Relaxed structures: LaZrGe

In LaZrGe, a fraction x of the Zr atoms was replaced by Hf. Every composition used one cell of 12 atoms with 4 of these sites, and the atoms and the lattice relaxed.

LaZrGe (Fmmm), relaxed in r2SCAN:
{"group": "Fmmm", "cell": {"a": 6.064, "b": 6.065, "c": 16.646}, "sites": [["Ge", "8i", 0, 0, 0.3815], ["La", "8i", 0, 0, 0.1786], ["Zr", "8e", 0.25, 0.25, 0]]}

LaZrGe (Fmmm), relaxed in PBEsol:
{"group": "Fmmm", "cell": {"a": 5.937, "b": 5.939, "c": 16.596}, "sites": [["Ge", "8i", 0, 0, 0.3809], ["La", "8i", 0, 0, 0.1794], ["Zr", "8e", 0.25, 0.25, 0]]}

LaZrGe (Fmmm), relaxed in r2SCAN+SOC:
{"group": "Fmmm", "cell": {"a": 6.064, "b": 6.067, "c": 16.632}, "sites": [["Ge", "8i", 0, 0, 0.3815], ["La", "8i", 0, 0, 0.1787], ["Zr", "8e", 0.25, 0.25, 0]]}

LaZrGe (Fmmm), relaxed in HSE06:
{"group": "Fmmm", "cell": {"a": 6.088, "b": 6.091, "c": 16.521}, "sites": [["Ge", "8i", 0, 0, 0.3822], ["La", "8i", 0, 0, 0.1782], ["Zr", "8e", 0.25, 0.25, 0]]}

LaZrGe (Fmmm), relaxed in HSE12s:
{"group": "Fmmm", "cell": {"a": 6.104, "b": 6.106, "c": 16.542}, "sites": [["Ge", "8i", 0, 0, 0.3826], ["La", "8i", 0, 0, 0.1777], ["Zr", "8e", 0.25, 0.25, 0]]}

La4HfZr3Ge4 (C2/m), relaxed in PBEsol:
{"group": "C2/m", "cell": {"a": 5.942, "b": 16.529, "c": 5.939, "beta": 90.63}, "sites": [["Ge", "8j", 0.2482, 0.1187, 0.748], ["Hf", "2c", 0, 0, 0.5], ["La", "8j", 0.2493, 0.3206, 0.751], ["Zr", "2a", 0, 0, 0], ["Zr", "2b", 0, 0.5, 0], ["Zr", "2d", 0, 0.5, 0.5]]}

La4HfZr3Ge4 (C2/m), relaxed in HSE06:
{"group": "C2/m", "cell": {"a": 6.096, "b": 16.469, "c": 6.1, "beta": 90.25}, "sites": [["Ge", "8j", 0.2484, 0.1174, 0.7485], ["Hf", "2c", 0, 0, 0.5], ["La", "8j", 0.2497, 0.322, 0.75], ["Zr", "2a", 0, 0, 0], ["Zr", "2b", 0, 0.5, 0], ["Zr", "2d", 0, 0.5, 0.5]]}

La2HfZrGe2 (C2/m), relaxed in r2SCAN:
{"group": "C2/m", "cell": {"a": 6.068, "b": 16.518, "c": 4.255, "beta": 134.52}, "sites": [["Ge", "4g", 0, 0.3826, 0], ["Hf", "2d", 0, 0.5, 0.5], ["La", "4g", 0, 0.1783, 0], ["Zr", "2c", 0, 0, 0.5]]}

La2HfZrGe2 (C2/m), relaxed in PBEsol:
{"group": "C2/m", "cell": {"a": 5.943, "b": 16.462, "c": 4.157, "beta": 134.36}, "sites": [["Ge", "4g", 0, 0.3816, 0], ["Hf", "2d", 0, 0.5, 0.5], ["La", "4g", 0, 0.1793, 0], ["Zr", "2c", 0, 0, 0.5]]}

La2HfZrGe2 (started in C2/m), relaxed in r2SCAN+SOC:
{"group": "Immm", "cell": {"a": 4.252, "b": 4.33, "c": 16.503}, "sites": [["Ge", "4i", 0, 0, 0.3827], ["Hf", "2d", 0, 0.5, 0], ["La", "4i", 0, 0, 0.1783], ["Zr", "2b", 0, 0.5, 0.5]]}

La2HfZrGe2 (C2/m), relaxed in HSE06:
{"group": "C2/m", "cell": {"a": 6.099, "b": 16.434, "c": 4.289, "beta": 134.65}, "sites": [["Ge", "4g", 0, 0.383, 0], ["Hf", "2d", 0, 0.5, 0.5], ["La", "4g", 0, 0.1778, 0], ["Zr", "2c", 0, 0, 0.5]]}

La2HfZrGe2 (C2/m), relaxed in HSE12s:
{"group": "C2/m", "cell": {"a": 6.113, "b": 16.455, "c": 4.298, "beta": 134.66}, "sites": [["Ge", "4g", 0, 0.3833, 0], ["Hf", "2d", 0, 0.5, 0.5], ["La", "4g", 0, 0.1774, 0], ["Zr", "2c", 0, 0, 0.5]]}

La4Hf3ZrGe4 (C2/m), relaxed in PBEsol:
{"group": "C2/m", "cell": {"a": 5.946, "b": 16.4, "c": 5.945, "beta": 90.61}, "sites": [["Ge", "8j", 0.2482, 0.3821, 0.2519], ["Hf", "2b", 0, 0.5, 0], ["Hf", "2c", 0, 0, 0.5], ["Hf", "2d", 0, 0.5, 0.5], ["La", "8j", 0.2495, 0.1791, 0.2492], ["Zr", "2a", 0, 0, 0]]}

La4Hf3ZrGe4 (C2/m), relaxed in HSE06:
{"group": "C2/m", "cell": {"a": 6.1, "b": 16.397, "c": 6.105, "beta": 90.34}, "sites": [["Ge", "8j", 0.2485, 0.1166, 0.7515], ["Hf", "2a", 0, 0, 0], ["Hf", "2b", 0, 0.5, 0], ["Hf", "2c", 0, 0, 0.5], ["La", "8j", 0.2499, 0.3224, 0.7501], ["Zr", "2d", 0, 0.5, 0.5]]}

LaHfGe (Fmmm), relaxed in r2SCAN:
{"group": "Fmmm", "cell": {"a": 6.064, "b": 6.067, "c": 16.434}, "sites": [["Ge", "8i", 0, 0, 0.3838], ["Hf", "8e", 0.25, 0.25, 0], ["La", "8i", 0, 0, 0.1777]]}

LaHfGe (started in Fmmm), relaxed in PBEsol:
{"group": "I4/mmm", "cell": {"a": 4.206, "c": 16.342}, "sites": [["Ge", "4e", 0, 0, 0.3825], ["Hf", "4c", 0, 0.5, 0], ["La", "4e", 0, 0, 0.1789]]}

LaHfGe (Fmmm), relaxed in HSE06:
{"group": "Fmmm", "cell": {"a": 6.1, "b": 6.104, "c": 16.372}, "sites": [["Ge", "8i", 0, 0, 0.3838], ["Hf", "8e", 0.25, 0.25, 0], ["La", "8i", 0, 0, 0.1773]]}

LaHfGe (Fmmm), relaxed in HSE12s:
{"group": "Fmmm", "cell": {"a": 6.113, "b": 6.115, "c": 16.394}, "sites": [["Ge", "8i", 0, 0, 0.3841], ["Hf", "8e", 0.25, 0.25, 0], ["La", "8i", 0, 0, 0.177]]}
